Relaxed structures: MnRu2Ga

In MnRu2Ga, one Ga atom in 8 was replaced by In or Pb. All runs used one cell of 32 atoms, in which the atoms and the lattice relaxed.

In substituting for Ga in MnRu2Ga (Fm-3m), 1 in 8, spin-polarized, not the ground state, relaxed in r2SCAN:
{"group": "Fm-3m", "cell": {"a": 11.987}, "sites": [["Ga", "4a", 0, 0, 0], ["Ga", "24d", 0, 0.25, 0.25], ["In", "4b", 0, 0, 0.5], ["Mn", "8c", 0.25, 0.25, 0.25], ["Mn", "24e", 0, 0, 0.2491], ["Ru", "32f", 0.1247, 0.1247, 0.1247], ["Ru", "32f", 0.1287, 0.1287, 0.3713]]}

In substituting for Ga in MnRu2Ga (Fm-3m), 1 in 8, spin-polarized, not the ground state, relaxed in PBEsol:
{"group": "Fm-3m", "cell": {"a": 11.885}, "sites": [["Ga", "4a", 0, 0, 0], ["Ga", "24d", 0, 0.25, 0.25], ["In", "4b", 0, 0, 0.5], ["Mn", "8c", 0.25, 0.25, 0.25], ["Mn", "24e", 0, 0, 0.2491], ["Ru", "32f", 0.1244, 0.1244, 0.1244], ["Ru", "32f", 0.1285, 0.1285, 0.3715]]}

Pb substituting for Ga in MnRu2Ga (Fm-3m), 1 in 8, spin-polarized, not the ground state, relaxed in r2SCAN:
{"group": "Fm-3m", "cell": {"a": 12.016}, "sites": [["Ga", "4a", 0, 0, 0], ["Ga", "24d", 0, 0.25, 0.25], ["Mn", "8c", 0.25, 0.25, 0.25], ["Mn", "24e", 0, 0, 0.2472], ["Pb", "4b", 0, 0, 0.5], ["Ru", "32f", 0.1248, 0.1248, 0.1248], ["Ru", "32f", 0.1296, 0.1296, 0.3704]]}

Pb substituting for Ga in MnRu2Ga (Fm-3m), 1 in 8, spin-polarized, not the ground state, relaxed in PBEsol:
{"group": "Fm-3m", "cell": {"a": 11.915}, "sites": [["Ga", "4a", 0, 0, 0], ["Ga", "24d", 0, 0.25, 0.25], ["Mn", "8c", 0.25, 0.25, 0.25], ["Mn", "24e", 0, 0, 0.2471], ["Pb", "4b", 0, 0, 0.5], ["Ru", "32f", 0.1246, 0.1246, 0.1246], ["Ru", "32f", 0.1295, 0.1295, 0.3705]]}
